Relaxed point defects in Sn2Ge2O7 (P-1)

Each is one defect in a periodic cell, named by the atoms that it adds and removes. Nearby atoms may have rearranged, and its site needn't be the most stable one. Unless it was free, the lattice is the bulk crystal's, which may come from another functional.

One O vacancy (Ge16O55Sn16, charge -2), loosely relaxed in r2SCAN:
87
Lattice="5.8448 -6.8106 0.0316 7.8225 6.7548 0.0797 1.3254 1.9242 12.9476" pbc="T T T"
O 5.579 -2.01 0.183
O 6.569 4.81 0.155
Sn 6.802 -5.078 1.616
O 4.672 -4.935 1.584
O 5.842 1.855 1.628
Ge 6.296 -1.616 1.725
O 7.59 -0.432 1.682
Ge 7.329 5.012 1.708
Sn 2.848 -1.4 1.752
O 3.218 0.671 1.763
Sn 7.82 1.579 1.827
Sn 9.654 -1.771 1.862
O 9.776 0.924 1.941
O 8.595 6.211 1.906
O 8.084 3.556 2.454
O 7.058 -2.914 2.608
Ge 4.402 1.665 2.579
O 11.719 -1.338 2.685
O 4.902 -1.113 2.697
Ge 11.142 1.702 2.708
O 3.757 3.2 3.128
O 10.712 3.063 3.788
O 6.919 -5.316 3.88
O 7.877 1.415 3.928
O 9.521 -1.065 4.116
O 2.691 -0.991 4.119
O 11.648 0.885 4.343
O 4.788 1.036 4.313
Sn 7.561 -3.352 4.644
Sn 11.572 -1.163 4.702
Sn 4.731 -1.093 4.697
Ge 1.329 0.014 4.734
Sn 8.604 3.408 4.726
Ge 8.212 -0.06 4.827
O 6.08 3.646 4.832
O 7.769 5.682 4.819
O 5.184 -3.063 4.947
O 6.767 -1.031 4.9
Ge 11.887 2.372 5.411
Ge 5.219 2.304 5.532
O 1.767 0.44 6.418
O 8.791 0.454 6.426
O 3.778 2.689 6.421
O 10.542 2.815 6.449
O 4.349 -0.814 6.617
O 6.346 1.443 6.588
O 12.948 1.438 6.57
O 11.199 -1.043 6.659
Ge 9.792 -0.497 7.534
Ge 2.886 -0.424 7.473
O 7.193 -3.871 8.086
O 8.848 -1.82 8.171
Ge 6.813 1.923 8.228
Ge 13.571 1.884 8.161
O 8.242 2.934 8.274
Sn 3.379 2.979 8.336
O 9.875 4.977 8.267
Sn 10.285 2.969 8.405
Sn 6.342 -1.592 8.512
Sn 7.339 5.214 8.457
O 3.377 0.812 8.713
O 10.255 0.789 8.74
O 5.464 2.876 8.906
O 12.284 2.868 8.937
O 7.146 0.454 9.131
O 8.046 7.224 9.079
O 11.225 -1.457 9.831
O 4.381 -1.438 9.907
O 3.243 3.069 10.315
Ge 3.827 0.139 10.411
Ge 10.673 0.093 10.443
O 10.098 3.028 10.414
O 7.023 -1.658 10.584
O 8.031 5.122 10.617
O 6.375 -4.337 10.97
O 5.199 1.02 11.122
Sn 7.24 0.327 11.211
O 12.022 0.951 11.184
O 7.413 2.427 11.247
Sn 5.234 3.395 11.197
Sn 8.224 7.182 11.186
O 9.247 0.127 11.437
Sn 12.172 3.38 11.372
Ge 8.708 3.638 11.358
Ge 7.72 -3.149 11.533
O 10.22 6.989 11.474
O 9.468 3.988 12.871

One O vacancy (Ge16O55Sn16, charge -1, atomic moments summing to 0.9 μB), loosely relaxed in r2SCAN:
87
Lattice="5.8448 -6.8106 0.0316 7.8225 6.7548 0.0797 1.3254 1.9242 12.9476" pbc="T T T"
O 6.556 4.76 0.147
O 5.541 -1.953 0.169
Sn 6.746 -5.196 1.63
O 4.682 -5.015 1.569
O 5.817 1.741 1.626
Ge 6.278 -1.666 1.714
Sn 2.862 -1.41 1.747
Ge 7.312 4.978 1.695
Sn 9.724 -1.69 1.754
O 7.616 -0.526 1.806
O 3.088 0.748 1.782
Sn 7.805 1.527 1.849
O 9.787 0.878 1.929
O 8.58 6.197 1.85
O 8.059 3.531 2.445
O 6.903 -3.126 2.475
Ge 4.361 1.696 2.572
O 11.733 -1.315 2.685
O 4.901 -1.077 2.677
Ge 11.144 1.663 2.711
O 3.709 3.257 3.02
O 10.713 3.061 3.727
O 6.898 -5.372 3.799
O 7.888 1.399 3.935
O 9.539 -1.069 4.116
O 2.692 -1.002 4.105
O 11.668 0.89 4.346
O 4.73 1.073 4.317
Sn 7.57 -3.382 4.56
Sn 11.56 -1.174 4.714
Sn 4.728 -1.071 4.688
Ge 1.328 -0.011 4.724
Sn 8.587 3.392 4.713
O 6.779 -1.067 4.816
Ge 8.226 -0.083 4.828
O 6.054 3.635 4.806
O 7.764 5.667 4.812
O 5.174 -3.047 4.924
Ge 11.899 2.383 5.412
Ge 5.192 2.318 5.559
O 8.767 0.422 6.437
O 1.785 0.459 6.388
O 3.762 2.737 6.449
O 10.54 2.812 6.435
O 4.373 -0.776 6.612
O 6.334 1.46 6.598
O 12.982 1.459 6.559
O 11.211 -1.029 6.671
Ge 9.799 -0.496 7.548
Ge 2.9 -0.397 7.463
O 7.202 -3.855 8.131
O 8.871 -1.806 8.229
Ge 6.806 1.938 8.241
Ge 13.58 1.9 8.158
O 8.239 2.946 8.277
O 9.9 4.997 8.257
Sn 3.381 3 8.382
Sn 10.294 2.984 8.394
Sn 6.322 -1.598 8.549
Sn 7.356 5.233 8.468
O 3.378 0.835 8.719
O 10.259 0.806 8.743
O 5.455 2.891 8.927
O 12.299 2.888 8.937
O 7.128 0.457 9.14
O 8.066 7.254 9.096
O 11.257 -1.428 9.848
O 4.429 -1.413 9.919
Ge 10.689 0.121 10.447
Ge 3.842 0.155 10.416
O 10.113 3.049 10.408
O 3.245 3.091 10.387
O 8.057 5.137 10.623
O 7.053 -1.659 10.655
O 6.423 -4.318 11.114
O 5.206 1.05 11.125
Sn 7.255 0.354 11.209
O 12.043 0.994 11.18
O 7.419 2.45 11.217
Sn 5.28 3.419 11.224
Sn 8.243 7.192 11.197
O 9.263 0.157 11.446
Sn 12.163 3.386 11.396
Ge 8.721 3.649 11.356
O 10.238 6.977 11.485
Ge 7.747 -3.12 11.578
O 9.465 3.915 12.896

One O vacancy (Ge16O55Sn16, charge +1, atomic moments summing to 0.8 μB), loosely relaxed in r2SCAN:
87
Lattice="5.8448 -6.8106 0.0316 7.8225 6.7548 0.0797 1.3254 1.9242 12.9476" pbc="T T T"
O 5.58 -2.101 0.144
O 6.503 4.801 0.181
O 4.803 -5.107 1.552
Sn 6.81 -5.315 1.736
Ge 6.351 -1.809 1.676
O 2.993 1.039 1.673
O 5.745 1.713 1.657
Ge 7.308 5.025 1.707
Sn 2.944 -1.774 1.768
O 7.617 -0.574 1.773
O 8.65 6.178 1.759
Sn 9.744 -1.46 1.863
O 9.834 0.774 1.898
Sn 7.738 1.501 1.871
O 7.104 -3.3 2.323
O 7.943 3.532 2.452
O 4.96 -1.275 2.648
Ge 11.206 1.642 2.648
O 11.812 -1.154 2.741
Ge 4.32 1.679 2.653
O 10.593 3.201 3.143
O 3.907 3.086 3.668
O 6.985 -5.455 3.831
O 7.932 1.364 3.93
O 2.788 -1.071 4.041
O 9.603 -1.034 4.167
O 4.806 0.913 4.315
O 11.62 1.018 4.37
Sn 7.613 -3.46 4.662
Sn 4.808 -1.147 4.689
Sn 8.559 3.401 4.665
O 5.124 -3.167 4.759
O 6.858 -1.154 4.812
Sn 11.635 -1.113 4.766
Ge 1.493 -0.077 4.784
Ge 8.255 -0.092 4.897
O 7.844 5.711 4.919
O 6.196 3.708 4.957
Ge 5.03 2.43 5.373
Ge 12.057 2.294 5.596
O 2.166 0.416 6.347
O 3.721 2.993 6.419
O 8.72 0.391 6.528
O 6.079 1.486 6.55
O 10.62 2.776 6.452
O 4.57 -1.066 6.697
O 11.239 -0.85 6.705
O 13.171 1.426 6.677
Ge 3.144 -0.499 7.576
Ge 9.834 -0.472 7.678
Ge 6.682 1.951 8.132
O 7.084 -3.657 8.242
O 8.708 -1.737 8.234
O 8.102 2.982 8.189
O 9.827 5.011 8.177
Ge 13.553 1.957 8.324
Sn 7.349 5.301 8.349
Sn 10.158 3.025 8.373
Sn 3.339 3.075 8.38
Sn 6.425 -1.539 8.598
O 3.28 0.983 8.681
O 10.069 0.979 8.775
O 5.385 2.908 8.956
O 12.211 2.914 9.005
O 7.005 0.469 9.104
O 8.08 7.293 9.177
O 11.072 -1.199 9.417
O 4.402 -1.136 9.369
Ge 3.821 0.265 10.322
Ge 10.618 0.207 10.388
O 3.167 3.09 10.43
O 10.018 3.108 10.402
O 6.961 -1.692 10.675
O 7.893 5.13 10.667
O 6.401 -4.359 11.214
Sn 7.24 0.356 11.218
O 5.178 1.047 11.159
O 11.983 1.002 11.2
Sn 5.28 3.335 11.208
Sn 8.253 7.139 11.24
O 7.382 2.423 11.263
Sn 12.093 3.247 11.346
O 9.23 0.104 11.432
Ge 8.647 3.676 11.39
O 10.248 6.811 11.41
Ge 7.707 -3.149 11.657
O 9.441 3.872 12.923
